Relaxed surfaces of Sb7Se24K9Sc6 (C2/m)

Miller indices refer to the conventional cell with roughly a = 7.0 Å, b = 12.1 Å, c = 29.4 Å, beta = 94.6°. A slab's termination, or an adsorbate's site, needn't be the most stable one. Unless it was free, the lattice is the bulk crystal's, which may come from another functional.

A (001) slab (18 K, 14 Sb, 12 Sc and 48 Se atoms), relaxed in r2SCAN+rVV10:
92
Lattice="6.9985 0 0 -0.0001 12.1217 0 0 0 44.8754" pbc="T T F"
Sb -0.001 -0.001 8.101
Se 4.706 -0.001 9.219
Se 1.112 2.021 9.342
Se 1.112 10.099 9.342
Se 4.675 4.067 9.435
Se 1.244 6.06 9.427
Se 4.675 8.053 9.435
Sb 5.939 6.06 10.921
Sb 5.822 2.151 11.026
Sb 2.413 4.143 11.049
Sb 2.414 7.978 11.049
Sb 5.822 9.97 11.026
Sb 2.285 0 11.372
Se 6.974 4.001 12.722
Se 3.442 6.061 12.713
Se 6.975 8.121 12.722
Se 0.085 0 12.79
Se 3.515 1.998 12.788
Se 3.515 10.123 12.788
K 4.713 -0.001 15.022
K 1.176 2.036 15.015
K 4.66 4.039 15.008
K 1.109 6.061 14.98
K 4.66 8.081 15.008
K 1.176 10.085 15.015
Se 2.338 -0.001 17.263
Se 5.834 2.025 17.268
Se 2.329 4.049 17.262
Se 5.826 6.061 17.264
Se 2.329 8.072 17.262
Se 5.834 10.096 17.268
Sc 0.004 -0.001 18.723
Sc 3.499 2.02 18.722
Sc 6.997 4.042 18.725
Sc 3.495 6.061 18.725
Sc 6.997 8.079 18.725
Sc 3.499 10.1 18.722
Se 4.667 0 20.18
Se 1.168 2.021 20.181
Se 4.664 4.041 20.183
Se 1.163 6.06 20.186
Se 4.664 8.08 20.184
Se 1.167 10.1 20.182
K 2.334 0 22.436
K 5.834 2.02 22.436
K 2.333 4.04 22.438
K 5.83 6.06 22.44
K 2.331 8.081 22.44
K 5.832 10.101 22.438
Se 0.002 0 24.692
Se 3.502 2.02 24.69
Se 0.001 4.04 24.692
Se 3.497 6.059 24.694
Se 6.996 8.081 24.695
Se 3.498 10.102 24.693
Sc 4.666 0.001 26.15
Sc 1.171 2.02 26.15
Sc 4.666 4.039 26.15
Sc 1.166 6.06 26.154
Sc 4.661 8.081 26.153
Sc 1.166 10.102 26.153
Se 2.336 0.009 27.614
Se 5.838 2.02 27.611
Se 2.336 4.031 27.614
Se 5.829 6.055 27.607
Se 2.327 8.081 27.612
Se 5.829 10.106 27.607
K 0.005 -0.001 29.867
K 3.556 2.02 29.895
K 0.005 4.041 29.867
K 3.489 6.045 29.86
K 6.95 8.081 29.853
K 3.489 10.116 29.861
Se 1.15 6.083 32.088
Se 4.58 8.08 32.086
Se 1.15 10.079 32.088
Se 1.223 2.02 32.162
Se 4.689 4.08 32.153
Se 4.689 12.081 32.153
Sb 2.38 8.081 33.504
Sb 2.251 0.102 33.826
Sb 2.252 3.937 33.826
Sb 5.842 5.929 33.849
Sb 5.841 10.232 33.849
Sb 5.725 2.02 33.954
Se 6.988 0.027 35.44
Se 3.421 2.02 35.449
Se 6.989 4.013 35.441
Se 3.553 6.059 35.533
Se 3.553 10.103 35.534
Se 6.958 8.081 35.656
Sb 4.666 8.081 36.775

A (001) slab (9 K, 7 Sb, 6 Sc and 24 Se atoms), relaxed in r2SCAN+rVV10 with the first 30 atoms held:
46
Lattice="6.9985 0 0 3.4993 6.0608 0 0 0 43.2377" pbc="T T F"
Se 0 0 12.719
Se 3.499 2.02 12.77
Se 6.999 4.04 12.77
K 2.336 -0.001 15.011
K 5.831 2.023 15.011
K 2.332 4.037 15.011
Se 4.667 0 17.265
Se 1.166 2.019 17.265
Se 4.666 4.041 17.265
Sc 0 0 18.724
Sc 3.499 2.02 18.724
Sc 6.999 4.04 18.724
Se 2.333 0 20.183
Se 5.832 2.02 20.183
Se 2.333 4.04 20.183
K 4.666 0 22.438
K 1.167 2.02 22.438
K 4.666 4.04 22.438
Se 3.499 2.02 24.692
Se 6.999 4.04 24.692
Se 3.5 6.06 24.692
Sc 2.333 0 26.152
Sc 5.832 2.02 26.151
Sc 2.333 4.04 26.152
Se 4.666 0 27.611
Se 1.166 2.02 27.611
Se 4.666 4.039 27.611
K 3.496 2.02 29.865
K 7 4.043 29.865
K 3.501 6.057 29.865
Sb 6.837 0.28 7.874
Se 2.196 0.048 9.342
Se 9.358 4.183 9.342
Se 5.82 2.041 9.428
Sb 4.531 0.051 11.072
Sb 8.188 2.162 11.072
Sb 4.557 4.229 11.106
Se 2.333 0 32.117
Se 5.832 2.02 32.115
Se 2.333 4.04 32.117
Sb 4.663 0.004 33.837
Sb 8.162 2.024 33.837
Sb 4.664 4.044 33.837
Se 6.996 0.004 35.392
Se 3.496 2.024 35.392
Se 6.997 4.045 35.392
